Relaxed surfaces of Mg2Cu (I4/mcm)

Miller indices refer to the conventional cell with roughly a = 6.4 Å, c = 5.2 Å. A slab's termination, or an adsorbate's site, needn't be the most stable one. Unless it was free, the lattice is the bulk crystal's, which may come from another functional.

A (211) slab (6 Cu and 12 Mg atoms), relaxed in RPBE:
18
Lattice="5.3336 0 0 1.3827 8.3084 0 0 0 20.7263" pbc="T T F"
Cu 2.113 7.467 7.366
Mg 4.821 3.448 7.479
Mg 4.782 6.873 7.594
Mg 2.074 1.472 7.717
Mg 2.134 4.858 8.174
Cu 4.695 0.955 8.399
Cu 3.352 2.888 9.723
Mg 2.043 7.324 10.022
Mg 4.705 5.252 10.346
Mg 0.695 2.388 10.38
Mg 3.356 0.316 10.704
Cu 2.047 4.752 11.003
Cu 6.038 6.685 12.327
Mg 3.265 2.782 12.552
Mg 3.325 6.167 13.009
Mg 0.617 0.767 13.132
Mg 5.912 4.192 13.248
Cu 3.286 0.173 13.361

A (211) slab with H added as an adsorbate (6 Cu, 1 H and 12 Mg atoms), relaxed in RPBE with the first 10 atoms held:
19
Lattice="5.3336 0 0 1.3827 8.3084 0 0 0 20.7263" pbc="T T F"
Cu 2.113 7.467 6.116
Mg 4.821 3.448 6.229
Mg 4.782 6.873 6.344
Mg 2.074 1.472 6.467
Mg 2.134 4.858 6.924
Cu 4.695 0.955 7.149
Cu 3.352 2.888 8.473
Mg 2.043 7.324 8.772
Mg 0.695 2.388 9.13
Mg 4.705 5.252 9.096
Mg 3.346 0.329 9.428
Cu 2.039 4.769 9.724
Cu 5.976 6.661 10.982
Mg 3.256 2.769 11.244
Mg 3.282 6.143 11.737
Mg 0.486 0.744 11.801
Mg 5.885 4.178 11.936
Cu 3.167 0.116 12.084
H 3.202 7.925 12.881

A (211) slab with H added as an adsorbate (6 Cu, 1 H and 12 Mg atoms), relaxed in RPBE with the first 10 atoms held:
19
Lattice="5.3336 0 0 1.3827 8.3084 0 0 0 20.7263" pbc="T T F"
Cu 2.113 7.467 6.116
Mg 4.821 3.448 6.229
Mg 4.782 6.873 6.344
Mg 2.074 1.472 6.467
Mg 2.134 4.858 6.924
Cu 4.695 0.955 7.149
Cu 3.352 2.888 8.473
Mg 2.043 7.324 8.772
Mg 0.695 2.388 9.13
Mg 4.705 5.252 9.096
Mg 3.342 0.309 9.4
Cu 2.043 4.758 9.742
Cu 6.019 6.746 11.061
Mg 3.311 2.795 11.255
Mg 3.33 6.185 11.681
Mg 0.627 0.767 11.809
Mg 5.906 4.254 11.937
Cu 3.296 0.214 12.088
H 2.401 1.435 12.682

A (211) slab with H added as an adsorbate (6 Cu, 1 H and 12 Mg atoms), relaxed in RPBE with the first 10 atoms held:
19
Lattice="5.3336 0 0 1.3827 8.3084 0 0 0 20.7263" pbc="T T F"
Cu 2.113 7.467 6.116
Mg 4.821 3.448 6.229
Mg 4.782 6.873 6.344
Mg 2.074 1.472 6.467
Mg 2.134 4.858 6.924
Cu 4.695 0.955 7.149
Cu 3.352 2.888 8.473
Mg 2.043 7.324 8.772
Mg 0.695 2.388 9.13
Mg 4.705 5.252 9.096
Mg 3.36 0.307 9.428
Cu 2.055 4.751 9.753
Cu 6.1 6.628 11.1
Mg 3.302 2.739 11.258
Mg 3.387 6.14 11.695
Mg 0.748 0.759 11.798
Mg 5.943 4.106 11.955
Cu 3.38 0.153 12.098
H 6.153 7.554 12.535
